Relaxed surfaces of S10La2Y9SrZn2 (P4/nmm)

Miller indices refer to the conventional cell with roughly a = 5.7 Å, c = 34.1 Å. A slab's termination, or an adsorbate's site, needn't be the most stable one. Unless it was free, the lattice is the bulk crystal's, which may come from another functional.

A (001) slab with S2Sr2 beyond the crystal's formula (La4S22Sr4Y18Zn4), relaxed in r2SCAN:
52
Lattice="5.6958 0 0 0 5.6958 0 0 0 49.7335" pbc="T T F"
S 0 0 7.795
S 2.848 2.848 7.795
Sr 2.848 0 7.867
Sr 0 2.848 7.86
S 2.848 0 10.849
S 0 2.848 10.843
La 0 0 10.855
La 2.848 2.848 10.855
S 0 0 13.73
Y 2.848 0 13.696
Y 0 2.848 13.658
S 2.848 2.848 13.73
Y 0 0 16.494
S 2.848 0 16.46
Zn 0 2.848 16.504
Y 2.848 2.848 16.494
Y 2.848 0 19.243
S 0 0 19.283
Y 0 2.848 19.32
S 2.848 2.848 19.283
Y 0 0 22.073
Zn 2.848 0 22.071
S 0 2.848 22.075
Y 2.848 2.848 22.073
Y 0 2.848 24.839
S 0 0 24.867
Y 2.848 0 24.895
S 2.848 2.848 24.867
Y 0 0 27.66
S 2.848 0 27.659
Zn 0 2.848 27.663
Y 2.848 2.848 27.66
Y 2.848 0 30.414
S 0 0 30.45
Y 0 2.848 30.491
S 2.848 2.848 30.45
Y 0 0 33.239
Zn 2.848 0 33.23
Y 2.848 2.848 33.239
S 0 2.848 33.273
S 0 0 36.003
Y 0 2.848 36.038
S 2.848 2.848 36.003
Y 2.848 0 36.076
La 0 0 38.878
S 2.848 0 38.89
S 0 2.848 38.884
La 2.848 2.848 38.878
S 0 0 41.939
Sr 2.848 0 41.874
Sr 0 2.848 41.867
S 2.848 2.848 41.939

A (001) slab with S2Sr4 beyond the crystal's formula (La8S42Sr8Y36Zn8), relaxed in r2SCAN:
102
Lattice="8.055 0 0 0 8.055 0 0 0 49.7335" pbc="T T F"
S 0 0 7.787
S 4.028 0 7.84
Sr 1.982 2.045 7.828
S 4.028 4.028 7.787
Sr 6.073 6.01 7.828
Sr 6.073 2.045 7.851
Sr 1.982 6.01 7.851
La 0 0 10.848
S 2.013 2.015 10.841
La 4.028 4.028 10.848
S 6.042 6.04 10.841
La 4.028 0 10.851
S 6.041 2.013 10.854
La 0 4.028 10.91
S 2.014 6.042 10.854
S 0 0 13.732
S 4.028 0 13.736
Y 2.014 2.014 13.656
Y 6.046 2.019 13.696
S 4.028 4.028 13.732
Y 2.009 6.036 13.696
Y 6.041 6.041 13.656
S 0 4.028 13.757
Y 0 0 16.498
Y 4.028 0 16.495
Zn 2.014 2.014 16.508
S 6.04 2.013 16.464
Y 0 4.028 16.51
Y 4.028 4.028 16.498
S 2.015 6.042 16.464
Zn 6.041 6.041 16.508
Y 6.041 2.014 19.243
Y 2.014 6.041 19.243
S 0 0 19.286
S 4.028 0 19.285
Y 2.014 2.013 19.323
S 0 4.028 19.291
S 4.028 4.028 19.286
Y 6.041 6.042 19.323
Y 0 0 22.074
Y 4.028 0 22.074
S 2.014 2.014 22.077
Zn 6.041 2.014 22.072
Y 0 4.028 22.077
Y 4.028 4.028 22.073
Zn 2.014 6.041 22.072
S 6.041 6.041 22.077
Y 2.014 2.013 24.837
Y 6.041 6.042 24.837
S 0 0 24.867
S 4.028 0 24.866
Y 6.041 2.013 24.896
S 0 4.028 24.868
S 4.028 4.028 24.866
Y 2.014 6.042 24.896
Y 0 0 27.66
Y 4.028 0 27.66
Zn 2.014 2.014 27.662
S 6.041 2.014 27.657
Y 0 4.028 27.66
Y 4.028 4.028 27.657
S 2.014 6.041 27.657
Zn 6.041 6.041 27.662
S 0 0 30.449
S 4.028 0 30.448
Y 6.042 2.013 30.41
S 0 4.028 30.448
S 4.028 4.028 30.442
Y 2.013 6.042 30.41
Y 2.014 2.014 30.49
Y 6.041 6.041 30.49
Y 0 0 33.238
Y 4.028 0 33.236
Zn 6.041 2.014 33.225
Y 0 4.028 33.236
Y 4.028 4.028 33.224
Zn 2.014 6.041 33.225
S 2.013 2.013 33.27
S 6.042 6.042 33.27
S 0 0 35.997
S 4.028 0 36.002
Y 2.019 2.019 36.038
S 0 4.028 36.002
S 4.028 4.028 35.976
Y 6.036 6.036 36.038
Y 6.041 2.014 36.078
Y 2.014 6.041 36.078
La 4.028 4.028 38.823
La 0 0 38.882
La 4.028 0 38.886
S 2.013 2.013 38.88
S 6.04 2.015 38.892
La 0 4.028 38.886
S 2.015 6.04 38.892
S 6.042 6.042 38.88
S 0 0 41.893
S 4.028 0 41.947
Sr 2.045 2.045 41.883
Sr 6.01 2.045 41.905
S 0 4.028 41.947
Sr 2.045 6.01 41.905
Sr 6.01 6.01 41.883

A (001) slab with La4S18Y18Zn4 beyond the crystal's formula (La8S38Sr2Y36Zn8), relaxed in r2SCAN:
92
Lattice="5.6958 0 0 0 5.6958 0 0 0 77.7479" pbc="T T F"
S 2.848 0 7.763
S 0 2.848 7.757
La 0 0 7.924
La 2.848 2.848 7.924
Y 0 2.848 10.616
S 0 0 10.711
Y 2.848 0 10.661
S 2.848 2.848 10.711
S 2.848 0 13.437
Y 0 0 13.463
Zn 0 2.848 13.463
Y 2.848 2.848 13.463
Y 2.848 0 16.212
S 0 0 16.25
Y 0 2.848 16.284
S 2.848 2.848 16.25
Y 0 0 19.04
Zn 2.848 0 19.039
S 0 2.848 19.04
Y 2.848 2.848 19.04
S 0 0 21.833
Y 0 2.848 21.802
S 2.848 2.848 21.833
Y 2.848 0 21.861
Y 0 0 24.625
S 2.848 0 24.624
Zn 0 2.848 24.627
Y 2.848 2.848 24.625
S 0 0 27.413
Y 2.848 0 27.377
S 2.848 2.848 27.413
Y 0 2.848 27.455
Y 0 0 30.201
Zn 2.848 0 30.194
S 0 2.848 30.23
Y 2.848 2.848 30.201
S 0 0 32.973
Y 2.848 0 33.03
Y 0 2.848 32.987
S 2.848 2.848 32.973
S 2.848 0 35.844
S 0 2.848 35.83
La 0 0 35.853
La 2.848 2.848 35.853
S 0 0 38.874
Sr 2.848 0 38.883
Sr 0 2.848 38.865
S 2.848 2.848 38.874
La 0 0 41.895
S 2.848 0 41.918
S 0 2.848 41.904
La 2.848 2.848 41.895
Y 0 2.848 44.718
S 0 0 44.775
Y 2.848 0 44.761
S 2.848 2.848 44.775
Y 0 0 47.547
S 2.848 0 47.517
Y 2.848 2.848 47.547
Zn 0 2.848 47.554
S 0 0 50.335
Y 2.848 0 50.292
S 2.848 2.848 50.335
Y 0 2.848 50.371
Y 0 0 53.123
Zn 2.848 0 53.121
S 0 2.848 53.123
Y 2.848 2.848 53.123
S 0 0 55.915
Y 2.848 0 55.946
Y 0 2.848 55.887
S 2.848 2.848 55.915
Y 0 0 58.708
S 2.848 0 58.708
Zn 0 2.848 58.709
Y 2.848 2.848 58.708
S 0 0 61.498
Y 2.848 0 61.464
Y 0 2.848 61.536
S 2.848 2.848 61.498
Y 0 0 64.285
Zn 2.848 0 64.285
S 0 2.848 64.311
Y 2.848 2.848 64.285
S 0 0 67.037
S 2.848 2.848 67.037
Y 2.848 0 67.132
Y 0 2.848 67.087
La 0 0 69.824
La 2.848 2.848 69.824
S 2.848 0 69.99
S 0 2.848 69.985

A (001) slab with La4S6Sr2 beyond the crystal's formula (La8S26Sr4Y18Zn4), relaxed in r2SCAN:
60
Lattice="5.6958 0 0 0 5.6958 0 0 0 55.8057" pbc="T T F"
S 2.848 0 7.79
S 0 2.848 7.778
La 0 0 7.997
La 2.848 2.848 7.997
S 0 0 10.865
Sr 2.848 0 10.868
Sr 0 2.848 10.857
S 2.848 2.848 10.865
La 0 0 13.859
S 2.848 0 13.922
S 0 2.848 13.903
La 2.848 2.848 13.859
S 0 0 16.747
Y 0 2.848 16.725
S 2.848 2.848 16.747
Y 2.848 0 16.77
Y 0 0 19.532
S 2.848 0 19.517
Zn 0 2.848 19.539
Y 2.848 2.848 19.532
S 0 0 22.321
Y 2.848 0 22.28
S 2.848 2.848 22.321
Y 0 2.848 22.358
Y 0 0 25.108
Zn 2.848 0 25.11
S 0 2.848 25.111
Y 2.848 2.848 25.108
S 0 0 27.903
Y 2.848 0 27.935
Y 0 2.848 27.871
S 2.848 2.848 27.903
Y 0 0 30.697
S 2.848 0 30.695
Zn 0 2.848 30.696
Y 2.848 2.848 30.697
Y 2.848 0 33.448
S 0 0 33.485
Y 0 2.848 33.526
S 2.848 2.848 33.485
Y 0 0 36.273
Zn 2.848 0 36.267
S 0 2.848 36.289
Y 2.848 2.848 36.273
Y 0 2.848 39.036
S 0 0 39.059
Y 2.848 0 39.081
S 2.848 2.848 39.059
La 0 0 41.947
S 2.848 0 41.903
S 0 2.848 41.884
La 2.848 2.848 41.947
S 0 0 44.94
Sr 2.848 0 44.948
Sr 0 2.848 44.937
S 2.848 2.848 44.94
La 0 0 47.809
La 2.848 2.848 47.809
S 2.848 0 48.028
S 0 2.848 48.016
